Relaxed point defects in AcLiMo6Se6S2 (P1)

Each is one defect in a periodic cell, named by the atoms that it adds and removes. Nearby atoms may have rearranged, and its site needn't be the most stable one. Unless it was free, the lattice is the bulk crystal's, which may come from another functional.

One S vacancy (Ac4Li4Mo24S7Se24), relaxed in r2SCAN+rVV10:
63
Lattice="6.8697 6.7331 6.8692 6.8564 -6.7431 -6.9188 13.6071 0.1996 -13.8078" pbc="T T T"
Mo 22.195 -3.789 -16.947
Se 16.233 -5.871 -15.627
Mo 17.628 -3.663 -15.515
S 18.812 -1.542 -15.531
Se 15.363 -2.478 -14.611
Se 22.24 -2.46 -14.606
Li 17.111 -0.783 -14.171
Li 23.951 -0.707 -14.148
Ac 13.667 -6.609 -13.829
Ac 20.477 0.185 -13.795
Ac 13.676 0.267 -13.699
Mo 16.549 -2.938 -12.119
S 22.227 1.777 -12.117
Se 17.908 -0.664 -11.956
Se 14.484 -1.656 -11.198
Mo 24.34 1.75 -10.951
Mo 17.41 1.803 -10.919
Mo 12.001 -2.804 -10.72
Mo 15.351 -3.886 -9.988
Mo 22.175 2.933 -10
Mo 9.827 -1.631 -9.785
Mo 16.686 -1.609 -9.823
Se 12.859 1.803 -9.607
Se 19.697 1.834 -9.558
Se 9.399 -5.971 -8.698
Se 16.209 0.897 -8.747
Mo 10.802 -3.764 -8.582
S 11.979 -1.64 -8.597
Mo 17.619 3.101 -8.603
S 18.826 5.233 -8.604
Se 8.524 -2.645 -7.662
Se 15.411 -2.568 -7.725
Li 17.123 -0.801 -7.25
Li 10.25 -0.879 -7.201
Ac 13.646 0.126 -6.909
Se 11.902 2.646 -6.092
Se 18.763 2.619 -6.098
Mo 9.742 -3.105 -5.173
S 8.556 1.686 -5.179
S 15.423 1.673 -5.206
Mo 16.56 3.792 -5.214
Se 11.188 -0.776 -5.025
Se 17.99 6.028 -5.031
Se 7.697 -1.784 -4.292
Se 14.489 5.054 -4.281
Mo 10.669 1.674 -4.012
Mo 17.53 1.651 -4.027
Mo 5.214 -2.903 -3.844
Mo 11.998 3.96 -3.841
Mo 15.359 2.832 -3.087
Mo 3.041 -1.725 -2.905
Mo 9.907 -1.709 -2.921
Se 6.014 1.731 -2.617
Se 12.874 1.741 -2.64
Se 9.407 0.793 -1.835
Mo 10.804 2.998 -1.702
S 11.982 5.12 -1.715
Se 5.085 2.519 0.823
Se 11.978 2.512 0.78
Mo 9.768 3.69 1.673
Se 11.19 5.933 1.858
Se 7.708 4.949 2.599
Mo 5.211 3.845 3.07
